Relaxed surfaces of CsRbBa3IrTa3O13 (Amm2)

Miller indices refer to the conventional cell with roughly a = 5.7 Å, b = 5.7 Å, c = 39.4 Å. A slab's termination, or an adsorbate's site, needn't be the most stable one. Unless it was free, the lattice is the bulk crystal's, which may come from another functional.

A (001) slab (6 Ba, 2 Cs, 2 Ir, 26 O, 2 Rb and 6 Ta atoms), relaxed in r2SCAN+rVV10 with the first 24 atoms held:
44
Lattice="5.7058 0 0 0 5.7058 0 0 0 33.4708" pbc="T T F"
O 0 0 12.751
Ba 2.853 0 12.811
Ba 0 2.853 12.812
O 2.853 2.853 12.819
Ir 0 0 14.808
O 1.454 1.454 14.823
O 4.251 1.454 14.823
Ta 2.853 2.853 14.827
O 1.454 4.251 14.823
O 4.251 4.251 14.823
Ba 2.853 0 16.847
Ba 0 2.853 16.847
O 2.853 2.853 16.826
O 0 0 16.89
Ta 0 0 18.873
O 1.398 1.398 18.891
O 4.307 1.398 18.891
Ir 2.853 2.853 18.903
O 1.398 4.307 18.891
O 4.307 4.307 18.891
O 0 0 20.899
Ba 2.853 0 20.882
Ba 0 2.853 20.882
O 2.853 2.853 20.966
Cs 2.853 0 8.171
Cs 0 2.853 8.179
O 0 0 8.834
O 2.853 2.853 8.789
Ta 2.853 2.853 10.62
Ta 0 0 10.679
O 1.435 1.435 10.804
O 4.271 1.435 10.804
O 1.435 4.271 10.804
O 4.271 4.271 10.804
O 1.419 1.419 22.911
O 4.287 1.419 22.911
O 1.419 4.287 22.911
O 4.287 4.287 22.911
Ta 2.853 2.853 23.045
Ta 0 0 23.101
O 0 0 24.93
O 2.853 2.853 24.886
Rb 2.853 0 25.255
Rb 0 2.853 25.259

A (111) slab (18 Ba, 6 Cs, 6 Ir, 78 O, 6 Rb and 18 Ta atoms), relaxed in r2SCAN+rVV10 with the first 46 atoms held:
132
Lattice="8.0692 0 0 2.0173 19.8491 0 0 0 28.4208" pbc="T T F"
Rb 4.035 18.203 12.203
Rb 8.069 18.206 12.204
O 2.017 1.59 12.534
O 6.052 1.635 12.539
Ta 2.017 3.41 12.72
Ta 6.052 3.469 12.726
O 4.023 3.604 12.74
O 8.081 3.604 12.74
O 6.052 5.536 12.937
O 2.017 5.604 12.944
Ta 2.017 7.602 13.148
O 3.995 7.598 13.148
Ir 6.052 7.583 13.146
O 8.109 7.598 13.148
O 2.017 9.59 13.351
O 6.052 9.654 13.358
O 4.074 11.644 13.561
Ta 6.052 11.626 13.559
O 8.03 11.644 13.561
Ir 2.017 11.656 13.562
O 6.052 13.642 13.765
O 2.017 13.709 13.772
O 4.045 15.641 13.97
O 8.058 15.641 13.969
Ta 2.017 15.765 13.982
Ta 6.052 15.817 13.988
O 2.017 17.605 14.17
O 6.052 17.643 14.174
Cs 4.035 0.809 14.482
Cs 8.069 0.794 14.48
O 2.017 3.4 14.735
O 6.052 3.398 14.758
Ba 4.035 5.391 14.95
Ba 8.069 5.391 14.95
O 2.017 7.397 15.115
O 6.052 7.389 15.194
Ba 4.035 9.406 15.36
Ba 8.069 9.406 15.36
O 6.052 11.443 15.529
O 2.017 11.435 15.608
Ba 4.035 13.42 15.77
Ba 8.069 13.42 15.77
O 2.017 15.435 15.987
O 6.052 15.437 15.966
Rb 4.035 17.796 16.217
Rb 8.069 17.793 16.217
Rb 4.056 18.717 7.759
O 6.05 2.473 8.039
O 2.017 2.336 8.238
O 6.052 6.146 8.71
Ta 6.05 4.093 8.798
O 4.032 4.199 8.795
O 8.069 4.196 8.797
Ta 2.017 4.057 8.852
O 2.015 6.048 8.979
O 4.091 8.054 9.147
O 8.01 8.058 9.147
Ir 2.016 8.046 9.176
Ta 6.05 8.064 9.223
O 6.046 10.004 9.349
O 2.018 10.126 9.341
O 2.094 17.68 9.345
O 3.968 12.08 9.537
O 8.125 12.062 9.542
O 1.989 14.067 9.507
O 5.945 17.736 9.472
Ta 2.013 12.006 9.616
Ir 6.049 12.051 9.566
O 6.068 14.082 9.735
Cs 4.108 1.248 10.038
Cs 7.991 1.251 10.021
Ta 2.033 15.984 10.016
O 4.023 15.884 10.067
Ta 6.073 15.995 10.058
O 8.069 15.974 10.089
O 2.017 3.809 10.729
O 6.051 3.828 10.682
Ba 4.022 5.866 10.927
Ba 8.08 5.866 10.926
O 6.051 7.779 11.08
O 2.017 7.857 11.137
Ba 4.033 9.835 11.282
Ba 8.068 9.833 11.282
O 2.016 11.933 11.493
O 6.052 11.85 11.533
Ba 8.06 13.793 11.748
Ba 4.049 13.79 11.751
O 2.02 15.916 11.925
O 6.043 15.944 11.96
O 6.054 1.132 16.695
O 2.015 1.157 16.66
O 4.042 3.193 16.742
O 8.062 3.196 16.742
Ta 2.017 3.013 16.817
Ta 6.053 2.983 16.826
O 2.017 5.132 16.963
O 6.052 5.206 16.953
Ir 2.016 7.178 17.208
O 4.071 7.184 17.202
Ta 6.052 7.17 17.222
O 8.031 7.188 17.204
O 6.047 9.149 17.412
O 2.015 9.236 17.412
Ta 2.01 11.232 17.639
O 3.996 11.204 17.604
Ir 6.056 11.212 17.616
O 8.104 11.2 17.61
O 2 13.188 17.759
O 6.083 13.263 17.77
O 4.03 15.195 17.921
O 8.081 15.243 17.951
Ta 6.061 15.423 18.082
Ta 2.014 15.457 18.104
O 5.956 17.26 18.237
O 2.121 17.283 18.291
Cs 4.035 0.581 18.714
Cs 8.069 0.594 18.728
O 2.017 3.053 18.729
O 6.052 3.117 18.716
Ba 3.954 4.996 18.875
Ba 8.152 5 18.875
O 6.05 6.96 19.156
O 2.019 6.981 19.262
Ba 4.028 9.012 19.298
Ba 8.064 9.026 19.307
O 2.015 11.015 19.568
O 6.067 10.977 19.662
Ba 4.129 13.013 19.655
Ba 7.996 13.091 19.693
O 2.102 14.872 19.892
O 5.98 14.931 19.914
Rb 4.054 16.909 20.377

A (111) slab (18 Ba, 6 Cs, 6 Ir, 78 O, 6 Rb and 18 Ta atoms), relaxed in r2SCAN+rVV10 with the first 46 atoms held:
132
Lattice="8.0692 0 0 2.0173 19.8491 0 0 0 28.4196" pbc="T T F"
Cs 4.035 1.204 12.202
Cs 8.069 1.219 12.204
O 2.017 3.808 12.48
O 6.052 3.811 12.457
Ba 4.035 5.801 12.672
Ba 8.069 5.802 12.672
O 6.052 7.807 12.837
O 2.017 7.799 12.916
Ba 4.035 9.816 13.082
Ba 8.069 9.816 13.082
O 6.052 11.845 13.329
O 2.017 11.853 13.25
Ba 4.035 13.831 13.492
Ba 8.069 13.831 13.492
O 2.017 15.847 13.687
O 6.052 15.845 13.709
Rb 4.035 18.203 13.939
Rb 8.069 18.206 13.939
O 2.017 1.59 14.269
O 6.052 1.635 14.274
Ta 2.017 3.41 14.455
Ta 6.052 3.469 14.461
O 4.023 3.604 14.475
O 8.081 3.604 14.475
O 6.052 5.536 14.673
O 2.017 5.604 14.68
Ta 2.017 7.602 14.884
O 3.995 7.598 14.883
Ir 6.052 7.583 14.882
O 8.109 7.598 14.883
O 2.017 9.59 15.087
O 6.052 9.654 15.093
O 4.074 11.644 15.297
Ta 6.052 11.626 15.295
O 8.03 11.644 15.297
Ir 2.017 11.656 15.298
O 6.052 13.642 15.501
O 2.017 13.709 15.507
O 4.045 15.641 15.705
O 8.058 15.641 15.705
Ta 2.017 15.765 15.718
Ta 6.052 15.817 15.723
O 2.017 17.605 15.905
O 6.052 17.643 15.909
Cs 4.035 0.809 16.217
Cs 8.069 0.794 16.216
Cs 4.01 2.243 7.855
O 2.081 4.339 8.526
O 5.976 4.399 8.55
Ba 8.143 6.149 8.75
Ba 3.941 6.228 8.791
O 2.005 8.281 8.781
O 6.053 8.241 8.878
Ba 4.043 10.215 9.144
Ba 8.072 10.201 9.135
O 6.05 12.275 9.182
O 2.02 12.297 9.289
Ba 4.114 14.232 9.56
Ba 7.989 14.229 9.559
O 2.017 16.159 9.728
O 6.052 16.223 9.719
Rb 4.037 18.505 9.907
Rb 8.067 18.507 9.902
O 2.1 1.989 10.136
O 5.964 1.962 10.081
Ta 6.055 3.779 10.328
Ta 2.009 3.816 10.352
O 4.04 4.042 10.511
O 8.058 4.006 10.484
O 1.991 5.985 10.676
O 6.067 6.06 10.683
Ir 2.014 8.031 10.828
O 4.073 8.042 10.84
Ta 6.059 8.004 10.81
O 8.034 8.044 10.834
O 6.054 10.01 11.035
O 2.022 10.097 11.028
Ta 2.017 12.062 11.221
O 3.998 12.06 11.241
Ir 6.053 12.064 11.235
O 8.107 12.057 11.239
O 2.017 14.041 11.49
O 6.052 14.112 11.474
Ta 2.017 16.233 11.623
Ta 6.052 16.206 11.633
O 4.027 16.039 11.704
O 8.076 16.038 11.704
O 2.016 18.082 11.812
O 6.052 18.06 11.847
O 2.026 3.313 16.483
O 6.046 3.342 16.518
Ba 4.021 5.436 16.702
Ba 8.078 5.435 16.703
O 6.053 7.314 16.948
O 2.017 7.397 16.91
Ba 4.035 9.392 17.166
Ba 8.071 9.394 17.166
O 6.052 11.39 17.306
O 2.018 11.458 17.362
Ba 4.047 13.36 17.527
Ba 8.058 13.36 17.527
O 6.052 15.42 17.707
O 2.019 15.409 17.754
Rb 3.958 17.782 18.327
Rb 8.151 17.779 18.339
Ta 1.999 3.233 18.381
Ta 6.038 3.235 18.417
O 8.067 3.284 18.39
O 4.045 3.355 18.417
O 2.003 5.164 18.689
Ta 6.056 7.225 18.824
O 2.102 1.476 18.908
O 6.075 5.185 18.913
Ir 2.02 7.188 18.874
O 4.099 7.167 18.905
O 8.014 7.182 18.9
O 5.989 1.512 19.004
O 6.052 9.119 19.101
O 2.022 9.242 19.102
Ta 2.019 11.175 19.22
O 3.979 11.191 19.298
Ir 6.053 11.197 19.267
O 8.129 11.189 19.298
O 6.054 13.206 19.462
Ta 2.019 15.174 19.636
Ta 6.053 15.201 19.583
O 2.018 13.111 19.706
O 4.038 15.064 19.663
O 8.068 15.066 19.661
O 6.053 16.959 20.103
O 2.02 16.839 20.295
Cs 4.008 0.263 20.739

A (122) slab (30 Ba, 10 Cs, 10 Ir, 130 O, 10 Rb and 30 Ta atoms), relaxed in r2SCAN+rVV10 with the first 80 atoms held:
220
Lattice="12.7585 0 0 1.2759 19.9105 0 0 0 29.0186" pbc="T T F"
O 0.635 3.542 12.278
O 7.007 3.54 12.264
Cs 6.379 18.368 12.281
Ir 8.931 7.595 12.387
O 12.759 17.749 12.361
O 4.453 11.728 12.534
O 10.807 11.721 12.484
Ba 2.552 5.632 12.641
Ta 12.759 15.921 12.598
O 8.931 5.549 12.651
Ta 8.931 3.499 12.916
Ba 6.379 13.8 12.872
O 12.759 13.86 12.864
O 4.478 7.684 12.981
O 10.882 7.691 13.03
Ir 12.759 11.82 13.127
Rb 2.552 1.273 13.204
O 8.931 1.665 13.153
O 8.297 15.866 13.237
O 1.925 15.868 13.251
Ba 6.379 9.798 13.389
O 12.759 9.755 13.394
O 4.469 3.703 13.523
O 10.855 3.705 13.536
Cs 10.207 18.547 13.545
Ta 12.759 7.788 13.648
O 3.828 17.958 13.621
O 8.306 11.882 13.725
O 1.951 11.888 13.774
Ba 6.379 5.796 13.906
O 12.759 5.779 13.908
Ta 3.828 16.143 13.855
O 3.828 13.956 14.138
Ba 10.207 13.964 14.137
Ta 12.759 3.61 14.188
O 1.876 7.851 14.271
O 8.281 7.857 14.321
O 12.759 1.79 14.424
Ta 3.828 11.964 14.395
Rb 6.379 1.434 14.47
O 5.73 16.031 14.509
O 12.117 16.033 14.524
O 3.828 9.982 14.651
Ba 10.207 9.962 14.654
O 1.904 3.867 14.795
O 8.29 3.869 14.808
Cs 1.276 18.695 14.812
Ir 3.828 7.922 14.918
O 7.655 18.076 14.892
O 5.704 12.048 15.015
O 12.108 12.055 15.065
Ta 7.655 16.248 15.128
O 3.828 5.876 15.182
Ba 10.207 5.959 15.171
Ta 3.828 3.827 15.447
Ba 1.276 14.127 15.402
O 7.655 14.187 15.394
O 12.133 8.011 15.511
O 5.779 8.018 15.561
Rb 10.207 1.6 15.735
O 3.828 1.992 15.684
Ir 7.655 12.147 15.658
O 3.193 16.193 15.767
O 9.58 16.195 15.782
Ba 1.276 10.125 15.919
O 7.655 10.082 15.925
O 5.752 4.032 16.067
O 12.124 4.03 16.053
Cs 5.103 18.874 16.075
Ta 7.655 8.115 16.179
O 11.483 18.285 16.151
O 3.202 12.209 16.256
O 9.606 12.215 16.305
Ba 1.276 6.123 16.437
O 7.655 6.106 16.439
Ta 11.483 16.47 16.386
Ta 7.655 3.937 16.719
Ba 5.103 14.291 16.668
O 11.483 14.283 16.669
O 9.531 8.178 16.802
O 9.371 7.838 7.678
O 12.464 14.99 8.131
Cs 7.85 17.287 8.183
O 8.647 3.033 8.443
Ba 4.138 9.261 8.364
O 1.513 17.089 8.409
O 2.172 3.061 8.633
O 10.314 5.076 8.779
Ta 10.487 6.915 8.753
O 5.989 11.018 8.755
O 12.354 11.146 8.791
Ba 3.746 5.037 8.85
O 12.288 7.424 8.913
Ta 1.304 15.373 8.913
Rb 3.755 0.909 9.126
Ba 7.603 13.127 9.135
O 1.478 13.191 9.102
O 5.811 7.201 9.222
Ta 10.241 2.864 9.313
O 1.576 9.302 9.28
Cs 11.583 17.906 9.258
Ta 1.281 11.348 9.447
O 3.321 15.168 9.398
O 5.323 17.131 9.411
O 10.318 1.06 9.507
Ir 1.475 7.366 9.494
Ba 7.792 9.235 9.499
O 9.422 15.207 9.494
O 12.195 3.262 9.71
O 5.606 3.304 9.778
Ba 7.595 5.055 9.915
O 3.286 11.247 9.882
O 1.377 5.53 9.982
O 9.451 11.418 9.986
Ba 11.392 13.501 10.005
Ta 5.029 15.489 10.182
Ta 1.301 3.036 10.255
O 3.312 7.411 10.318
O 5.248 13.477 10.287
O 9.708 7.363 10.424
Rb 7.607 1.014 10.461
O 1.389 1.26 10.633
Ir 5.17 11.426 10.551
O 7.006 15.418 10.671
O 13.465 15.52 10.726
Ba 11.548 9.51 10.842
Cs 2.605 18.237 10.752
O 5.163 9.415 10.851
O 8.9 17.602 10.895
O 9.607 3.389 11.028
Ta 5.192 7.409 11.042
O 3.156 3.487 11.106
Ta 8.959 15.783 11.23
O 0.767 11.465 11.257
O 7.046 11.556 11.287
Ba 11.658 5.42 11.424
O 5.098 5.483 11.359
Ta 5.062 3.243 11.586
Ba 2.586 13.567 11.616
O 8.919 13.595 11.634
O 7.02 7.506 11.704
O 5.063 1.412 11.811
Ta 8.96 11.634 11.834
O 0.567 7.577 11.868
O 10.857 15.694 11.938
Rb 11.58 0.977 11.956
O 4.447 15.752 11.961
Ba 2.611 9.529 12.134
O 8.951 9.637 12.09
O 3.215 8.161 16.93
Ta 11.458 12.295 16.946
Rb 1.183 1.72 17.023
O 7.03 16.333 17.045
O 7.591 2.15 17.13
O 13.345 16.367 17.063
Ba 5.051 10.255 17.237
O 11.495 10.348 17.261
O 3.184 4.115 17.389
O 9.502 4.202 17.358
Ir 11.488 8.285 17.451
O 2.547 18.469 17.543
Cs 8.836 18.951 17.486
Ba 5.082 6.462 17.62
O 6.949 12.281 17.578
O 13.344 12.385 17.582
O 11.458 6.242 17.679
Ba 8.78 14.442 17.743
Ta 2.558 16.626 17.72
O 2.56 14.46 17.891
Ta 11.394 4.203 18.047
O 0.701 8.298 18.038
O 7.052 8.266 17.952
Ir 2.544 12.463 18.229
O 4.471 16.449 18.214
O 11.46 2.349 18.332
Rb 4.965 1.794 18.382
O 10.85 16.509 18.371
O 2.496 10.406 18.495
O 0.614 4.476 18.689
O 6.972 4.481 18.674
Ba 9.001 10.321 18.667
O 6.24 18.618 18.809
Ta 2.492 8.516 18.901
O 10.778 12.549 18.86
O 4.488 12.571 18.891
Cs 12.736 19.01 18.871
Ta 2.516 4.352 19.108
O 2.504 6.356 19.145
Ba 8.974 6.687 19.054
Ta 6.24 16.795 19.094
Ba 12.901 14.596 19.218
O 6.301 14.492 19.308
O 10.887 8.539 19.398
Ta 6.448 12.554 19.353
O 4.426 8.568 19.511
O 1.975 16.574 19.53
O 8.202 16.653 19.641
O 2.261 2.67 19.829
O 10.838 4.639 19.812
Ba 12.894 10.786 19.84
Rb 8.847 2.501 19.86
O 4.318 4.401 20.024
O 6.199 10.731 19.963
O 8.289 12.627 19.959
Ba 12.574 6.811 20.131
O 1.795 12.811 20.052
Ta 10.023 16.578 20.08
Ta 6.113 4.878 20.332
Ir 9.994 13.715 20.347
Ir 6.099 8.795 20.384
Ba 3.721 14.701 20.371
Cs 3.793 19.044 20.379
O 6.209 6.709 20.536
O 1.612 8.681 20.516
O 7.849 8.728 20.638
O 5.418 16.746 20.722
O 10.533 18.197 20.654
Rb 12.536 2.628 20.863
O 10.822 15.245 21.245
O 7.003 3.883 21.513

A (111) slab (18 Ba, 6 Cs, 6 Ir, 78 O, 6 Rb and 18 Ta atoms), relaxed in r2SCAN+rVV10 with the first 48 atoms held:
132
Lattice="8.0692 0 0 2.0173 19.8491 0 0 0 28.0909" pbc="T T F"
Rb 4.035 18.616 11.873
Rb 8.069 18.613 11.873
O 2.017 2.045 12.208
O 6.052 2 12.204
Ta 6.052 3.82 12.39
Ta 2.017 3.879 12.396
O 4.046 4.014 12.409
O 8.058 4.014 12.41
O 2.017 5.946 12.607
O 6.052 6.014 12.614
Ir 2.017 7.993 12.816
O 4.074 8.008 12.818
Ta 6.052 8.012 12.818
O 8.03 8.008 12.818
O 6.052 10 13.021
O 2.017 10.064 13.028
Ta 2.017 12.037 13.229
O 3.995 12.054 13.231
Ir 6.052 12.066 13.232
O 8.109 12.054 13.231
O 2.017 14.052 13.435
O 6.052 14.119 13.442
O 4.024 16.051 13.639
O 8.08 16.051 13.639
Ta 2.017 16.228 13.657
Ta 6.052 16.175 13.652
O 6.052 18.015 13.84
O 2.017 18.053 13.844
Cs 4.035 1.204 14.15
Cs 8.069 1.219 14.152
O 2.017 3.808 14.428
O 6.052 3.811 14.405
Ba 4.035 5.801 14.62
Ba 8.069 5.802 14.62
O 6.052 7.807 14.785
O 2.017 7.799 14.864
Ba 4.035 9.816 15.03
Ba 8.069 9.816 15.03
O 2.017 11.853 15.198
O 6.052 11.845 15.277
Ba 4.035 13.831 15.44
Ba 8.069 13.831 15.44
O 2.017 15.847 15.635
O 6.052 15.845 15.657
Rb 4.035 18.203 15.887
Rb 8.069 18.206 15.887
O 2.017 1.59 16.217
O 6.052 1.635 16.222
Cs 8.05 0.958 7.601
O 2.055 2.935 7.622
O 6 2.943 7.641
O 2.007 6.564 8.386
Ta 2.021 4.497 8.488
Ta 6.065 4.511 8.52
O 8.076 4.634 8.476
O 4.02 4.66 8.512
O 6.056 6.495 8.642
O 3.981 8.473 8.823
O 8.117 8.476 8.826
Ta 2.014 8.455 8.897
Ir 6.05 8.475 8.851
O 2.016 10.4 9.018
O 6.049 10.532 9.019
Ir 2.016 12.438 9.249
O 4.087 12.455 9.224
O 8.014 12.455 9.223
O 2.015 18.124 9.175
Ta 6.051 12.434 9.304
O 6.051 14.434 9.274
O 2.017 14.458 9.434
O 6.051 18.258 9.546
Cs 4.033 1.569 9.566
O 4.053 16.319 9.726
O 8.049 16.318 9.725
Ta 2.018 16.407 9.722
Ta 6.053 16.471 9.759
O 6.035 4.227 10.406
O 2.029 4.274 10.38
Ba 8.062 6.242 10.607
Ba 4.045 6.252 10.605
O 2.014 8.188 10.76
O 6.053 8.269 10.813
Ba 4.035 10.237 10.937
Ba 8.067 10.237 10.938
O 2.017 12.245 11.215
O 6.051 12.316 11.183
Ba 4.023 14.202 11.383
Ba 8.08 14.202 11.383
O 6.052 16.246 11.638
O 2.017 16.338 11.642
Ta 2.018 3.422 16.435
Ta 6.052 3.473 16.43
O 4.026 3.647 16.414
O 8.077 3.647 16.414
O 2.018 5.638 16.636
O 6.052 5.577 16.637
Ta 2.017 7.59 16.875
O 3.998 7.615 16.879
Ir 6.052 7.607 16.88
O 8.106 7.615 16.88
O 2.017 9.585 17.085
O 6.052 9.665 17.097
Ir 2.017 11.636 17.289
O 4.071 11.629 17.285
Ta 6.052 11.63 17.288
O 8.033 11.629 17.285
O 6.052 13.625 17.438
O 2.018 13.692 17.454
O 4.041 15.633 17.64
O 8.063 15.631 17.64
Ta 2.017 15.772 17.716
Ta 6.052 15.803 17.733
O 2.015 17.629 17.977
O 6.054 17.648 18.008
Cs 4.048 1.142 18.327
Cs 8.056 1.135 18.319
O 2.017 3.496 18.357
O 6.052 3.467 18.373
Ba 4.11 5.397 18.537
Ba 7.995 5.396 18.537
O 2.018 7.405 18.827
O 6.052 7.418 18.941
Ba 4.034 9.392 18.971
Ba 8.069 9.392 18.971
O 6.052 11.468 19.238
O 2.017 11.416 19.346
Ba 3.956 13.382 19.356
Ba 8.148 13.381 19.356
O 6.052 15.316 19.587
O 2.018 15.356 19.608
Rb 4.024 17.326 19.986
Rb 8.08 17.322 19.99

A (113) slab (18 Ba, 6 Cs, 6 Ir, 78 O, 6 Rb and 18 Ta atoms), relaxed in r2SCAN+rVV10 with the first 66 atoms held:
132
Lattice="8.0692 0 0 -2.0173 20.6529 0 0 0 30.8578" pbc="T T F"
Ta 6.052 6.43 12.584
Ta 2.017 6.487 12.601
O -0.012 6.617 12.641
O 4.046 6.617 12.641
O 0 0.639 12.919
O 4.035 0.601 12.907
O 6.052 14.947 13.042
O 2.017 14.923 13.118
O 2.017 8.473 13.21
O 6.052 8.539 13.23
Ba 0 16.839 13.664
Ba 4.035 16.839 13.664
Cs 0 3.536 13.807
Cs 4.035 3.521 13.802
Ir 2.017 10.44 13.813
O -0.039 10.455 13.817
O 4.074 10.455 13.817
Ta 6.052 10.459 13.818
O 6.052 18.779 14.247
O 2.017 18.773 14.268
O 2.017 12.431 14.423
O 6.052 12.369 14.404
O 2.017 6.022 14.581
O 6.052 6.029 14.559
Rb 2.017 0.388 14.952
Rb 6.052 0.391 14.953
O 0.04 14.344 15.009
Ta 2.017 14.327 15.004
O 3.995 14.344 15.009
Ir 6.052 14.355 15.013
Ba 0 7.94 15.156
Ba 4.035 7.94 15.156
O 2.017 16.264 15.598
O 6.052 16.328 15.617
O 6.052 9.875 15.708
O 2.017 9.852 15.784
O 2.017 3.498 15.905
O 6.052 3.542 15.918
O 0.011 18.185 16.186
O 4.024 18.185 16.186
Ta 6.052 18.304 16.223
Ta 2.017 18.355 16.238
Ba 0 11.798 16.339
Ba 4.035 11.798 16.339
Ta 2.017 5.248 16.441
Ta 6.052 5.305 16.459
O 0.012 5.434 16.498
O 4.023 5.434 16.499
O 2.017 20.109 16.776
O 6.052 20.072 16.765
O 2.017 13.764 16.9
O 6.052 13.741 16.976
O 6.052 7.291 17.067
O 2.017 7.356 17.088
Ba 0 15.657 17.521
Ba 4.035 15.657 17.521
Cs 0 2.339 17.66
Cs 4.035 2.354 17.664
O 0.04 9.272 17.675
Ta 2.017 9.276 17.676
O 3.995 9.272 17.675
Ir 6.052 9.258 17.67
O 2.017 17.597 18.105
O 6.052 17.591 18.126
O 2.017 11.187 18.261
O 6.052 11.248 18.28
O 2.017 6.384 7.922
O 6.052 6.382 7.963
Ta 2.017 7.88 8.887
Ta 6.052 7.895 8.925
O 0.01 8.054 8.886
O 4.025 8.054 8.886
O 2.017 9.962 9.229
Cs 0.001 4.816 9.519
Cs 4.034 4.816 9.519
O 6.052 9.834 9.467
Ir 6.052 11.744 10.035
O 0.053 11.752 10.008
O 3.981 11.752 10.008
Ta 2.017 11.716 10.079
O 2.017 13.612 10.609
O 6.052 13.758 10.557
O 2.017 7.327 10.699
O 6.052 7.276 10.723
O -0.055 15.604 11.212
O 4.089 15.604 11.211
Ba -0.006 9.208 11.298
Ba 4.041 9.208 11.298
Ta 6.052 15.543 11.26
Ir 2.017 15.586 11.257
O 6.052 17.516 11.732
O 2.017 11.072 11.85
O 2.017 17.551 11.835
O 6.052 4.747 11.941
O 2.018 4.804 11.931
O 6.052 11.123 11.91
O -0.015 19.411 12.319
O 4.05 19.411 12.32
Ba -0.01 13.041 12.405
Ba 4.045 13.041 12.405
Ta 2.017 19.453 12.501
Ta 6.052 19.504 12.511
O 6.052 4.923 18.368
O 2.018 4.951 18.353
Ba -0.056 6.708 18.889
Ba 4.091 6.709 18.889
O -0.037 13.127 18.897
Ir 2.017 13.134 18.899
O 4.071 13.127 18.897
Ta 6.052 13.114 18.891
Rb -0.01 19.649 18.868
Rb 4.045 19.649 18.868
O 6.052 15.047 19.442
O 2.017 15.102 19.474
O 2.017 8.733 19.57
O 6.052 8.692 19.669
O -0.007 16.939 20.036
O 4.041 16.939 20.036
Ba -0.009 10.556 20.089
Ba 4.043 10.556 20.089
Ta 2.017 17.046 20.16
Ta 6.052 17.062 20.184
O 2.017 18.826 20.733
O 6.052 12.573 20.774
O 6.052 18.829 20.77
O 2.017 12.509 20.877
Ba 0.08 14.385 21.287
Ba 3.955 14.385 21.287
O 2.017 16.3 21.93
O 6.052 16.256 21.907
Rb 0.013 18.256 22.635
Rb 4.022 18.256 22.635
